Relaxed surfaces of SbCdLi (F-43m)

Miller indices refer to the conventional cell with roughly a = 6.7 Å. A slab's termination, or an adsorbate's site, needn't be the most stable one. Unless it was free, the lattice is the bulk crystal's, which may come from another functional.

A (111) slab (4 Cd, 4 Li and 4 Sb atoms), relaxed in r2SCAN with the first 6 atoms held:
12
Lattice="4.726 0 0 -2.363 4.0928 0 0 0 27.8856" pbc="T T F"
Cd 0 0 11.049
Sb 0 2.729 12.013
Li 2.363 1.364 12.978
Cd 0 2.729 14.908
Sb 2.363 1.364 15.872
Li 0 0 16.837
Cd 2.363 1.364 7.574
Sb 0 0 8.017
Li 0 2.729 9.249
Cd 2.363 1.364 18.814
Sb 0 0 19.762
Li 0 2.729 20.449

A (110) slab (7 Cd, 7 Li and 7 Sb atoms), relaxed in r2SCAN:
21
Lattice="4.726 0 0 0 6.6836 0 0 0 28.558" pbc="T T F"
Sb 0 6.631 7.002
Li 2.363 5.047 7.237
Cd 2.363 1.288 7.717
Li 0 1.713 9.525
Cd 0 5.132 9.459
Sb 2.363 3.413 9.565
Sb 0 0.032 11.906
Cd 2.363 1.706 11.928
Li 2.363 5.061 11.938
Li 0 1.702 14.279
Sb 2.363 3.381 14.279
Cd 0 5.06 14.279
Cd 2.363 1.706 16.63
Li 2.363 5.061 16.62
Sb 0 0.032 16.652
Li 0 1.713 19.033
Sb 2.363 3.413 18.993
Cd 0 5.132 19.099
Cd 2.363 1.288 20.841
Li 2.363 5.047 21.321
Sb 0 6.631 21.556

A (331) slab (10 Cd, 10 Li and 10 Sb atoms), relaxed in r2SCAN with the first 12 atoms held:
30
Lattice="4.726 0 0 2.363 10.3001 0 0 0 28.9465" pbc="T T F"
Cd 2.363 2.711 11.79
Sb 4.726 1.084 12.173
Li 4.726 9.758 12.557
Cd 4.726 6.505 13.323
Sb 2.363 4.879 13.707
Li 4.726 3.253 14.09
Cd 0 0 14.857
Sb 4.726 8.674 15.24
Li 2.363 7.047 15.623
Cd 2.363 3.795 16.39
Sb 4.726 2.168 16.773
Li 2.363 0.542 17.157
Sb 2.363 10.167 7.365
Cd 2.363 1.349 7.672
Li 4.726 8.697 7.961
Sb 2.363 3.794 9.037
Cd 4.726 5.225 9.245
Li 4.726 2.025 9.475
Cd 2.363 9.318 10.128
Sb 4.726 7.647 10.598
Li 2.363 6.08 11.144
Cd 4.726 7.637 17.978
Sb 2.363 5.984 18.29
Li 4.726 4.309 18.75
Cd 4.726 1.113 19.503
Sb 4.726 9.738 19.886
Li 2.363 8.309 20.029
Cd 2.363 4.322 20.584
Sb 4.726 3.173 21.545
Li 2.363 1.535 21.688

A (211) slab (20 Cd, 20 Li and 20 Sb atoms), relaxed in r2SCAN with the first 18 atoms held:
60
Lattice="9.452 0 0 0 11.5763 0 0 0 28.0228" pbc="T T F"
Sb 2.363 0 12.647
Sb 7.089 0 12.647
Li 2.363 2.894 12.647
Li 7.089 2.894 12.647
Cd 2.363 8.682 12.647
Cd 7.089 8.682 12.647
Cd 0 4.823 14.011
Cd 4.726 4.823 14.011
Sb 0 7.718 14.011
Sb 4.726 7.718 14.011
Li 0 10.612 14.011
Li 4.726 10.612 14.011
Cd 2.363 0.965 15.376
Cd 7.089 0.965 15.376
Sb 2.363 3.859 15.376
Sb 7.089 3.859 15.376
Li 2.363 6.753 15.376
Li 7.089 6.753 15.376
Sb 7.089 3.875 7.009
Li 7.089 6.459 7.371
Cd 7.089 1.215 7.796
Sb 0.14 0.132 8.388
Sb 4.586 0.132 8.388
Li 4.843 3.004 8.424
Li 9.335 3.004 8.424
Cd 4.742 9.073 9.16
Cd 9.436 9.073 9.16
Cd 7.089 4.668 9.717
Li 7.089 10.785 9.812
Li 2.363 10.956 9.848
Sb 2.363 7.747 9.87
Sb 7.089 7.68 9.87
Cd 2.363 5.028 10.451
Cd 0.007 0.891 11.168
Cd 4.719 0.891 11.168
Sb 4.748 3.83 11.263
Sb 9.43 3.83 11.263
Li 4.799 6.714 11.333
Li 9.379 6.714 11.333
Li 7.089 9.948 16.49
Cd 0.158 8.562 16.776
Cd 4.568 8.562 16.776
Sb 0.013 11.515 16.788
Sb 4.713 11.515 16.788
Li 0.041 2.989 16.865
Li 4.685 2.989 16.865
Li 2.363 10.43 17.97
Sb 7.089 7.596 18.073
Cd 7.089 4.486 18.244
Cd 2.363 4.686 18.177
Sb 2.363 7.667 18.302
Li 4.728 6.487 19.194
Li 9.45 6.487 19.194
Cd 5.361 1.103 19.317
Cd 8.817 1.103 19.317
Sb 0.052 3.808 19.638
Sb 4.674 3.808 19.638
Cd 7.089 9.672 19.811
Li 7.089 3.113 20.939
Sb 7.089 0.227 21.375
